Relaxed point defects in SnS (Cmcm)

Each is one defect in a periodic cell, named by the atoms that it adds and removes. Nearby atoms may have rearranged, and its site needn't be the most stable one. Unless it was free, the lattice is the bulk crystal's, which may come from another functional.

Rh in place of one Sn atom (RhS24Sn23, charge -2, atomic moments summing to 0.8 μB), loosely relaxed in HSE06:
48
Lattice="0 -11.5654 0 -6.0933 -5.7827 8.126 -6.0933 -5.7827 -8.126" pbc="T T T"
S -6.035 -13.192 -7.018
Sn -4.013 -13.034 -5.185
Sn -7.861 -12.95 -5.126
S -6.025 -9.68 -5.062
Sn -5.838 -7.111 -5.115
S -3.984 -4.021 -5.051
S -8.322 -15.508 -4.853
S -6.065 -13.443 -3.188
S -8.085 -19.133 -2.977
Sn -6.363 -15.962 -3.043
Sn -4.173 -10.088 -3.011
S -3.938 -7.535 -3.039
Sn -8.292 -10.134 -2.921
Sn -3.874 -12.801 -1.266
S -2.027 -9.749 -1.274
Sn -9.993 -18.791 -0.965
S -8.084 -15.509 -1.024
S -10.105 -9.781 -0.986
S -6.008 -9.823 -1.045
Sn -5.825 -7.295 -0.968
S -3.941 -3.812 -1.031
Sn -7.929 -12.981 -0.928
Sn -1.795 -7.22 -0.879
Rh -2.054 -11.601 0.084
Sn -2.195 -4.328 0.913
Sn -10.457 -15.871 1.046
S -10.042 -13.308 1.003
S -6.032 -13.327 0.96
Sn -8.393 -10.164 1.033
S -3.921 -7.712 0.971
S -8.037 -7.64 1.001
Sn -6.189 -15.865 1.066
Sn -4.066 -10.225 1.251
S -1.945 -13.376 1.466
S -8.015 -15.519 3.019
Sn -7.929 -12.977 3.026
S -6.011 -9.751 3.03
Sn -5.92 -7.213 3.08
S -4.115 -3.93 3.094
Sn -3.859 -12.987 3.21
Sn -6.239 -15.905 5.045
S -7.945 -7.642 4.966
Sn -8.334 -10.182 5.056
Sn -4.194 -10.063 5.077
S -6.023 -13.389 5.154
S -4.161 -7.513 5.198
Sn -6.117 -7.073 6.975
S -6.217 -9.598 7.311

Rh in place of one Sn atom (RhS24Sn23, charge -3), relaxed in HSE06:
48
Lattice="0 -11.5654 0 -6.0933 -5.7827 8.126 -6.0933 -5.7827 -8.126" pbc="T T T"
S -6.033 -13.801 -7.109
Sn -7.754 -13.056 -5.227
Sn -3.905 -13.033 -5.078
S -6.197 -9.676 -5.099
Sn -5.839 -7.14 -5.066
S -4.026 -4.011 -4.976
S -8.332 -15.516 -4.881
Sn -6.414 -15.967 -3.089
Sn -8.305 -10.187 -3.1
S -8.09 -19.193 -2.967
S -6.115 -13.449 -3.02
Sn -4.204 -10.152 -2.982
S -4.131 -7.59 -3.027
Sn -7.972 -12.984 -1.034
Sn -3.871 -12.981 -0.978
Sn -5.809 -7.2 -0.989
Sn -9.886 -18.767 -0.93
S -8.148 -15.528 -0.945
S -4.172 -15.506 -0.896
S -10.013 -9.761 -0.949
S -2.398 -9.84 -0.947
S -6.105 -9.719 -0.931
Sn -1.556 -7.287 -0.934
Sn -10.5 -15.912 1.049
Sn -6.326 -15.906 1.007
S -10.166 -13.339 1.032
S -2.088 -13.334 1.026
Sn -4.167 -10.153 0.993
Sn -2.16 -4.344 0.961
S -8.107 -19.176 1.121
S -6.127 -13.387 1.14
Sn -8.357 -10.171 1.103
S -4.071 -7.593 1.112
S -8.287 -15.413 3.097
Sn -7.866 -12.911 3.093
Sn -3.818 -12.935 3.118
Sn -5.852 -7.195 3.101
S -4.023 -3.914 3.109
S -6.202 -9.749 3.244
Sn -6.236 -16.051 4.868
S -6.032 -13.434 5.053
Sn -8.281 -10.12 5.084
Sn -4.311 -10.033 5.12
S -8.182 -19.094 5.194
S -4.148 -7.448 5.272
S -6.208 -10.027 7.245
Sn -6.047 -6.899 7.277
Rh -6.193 -15.831 7.418
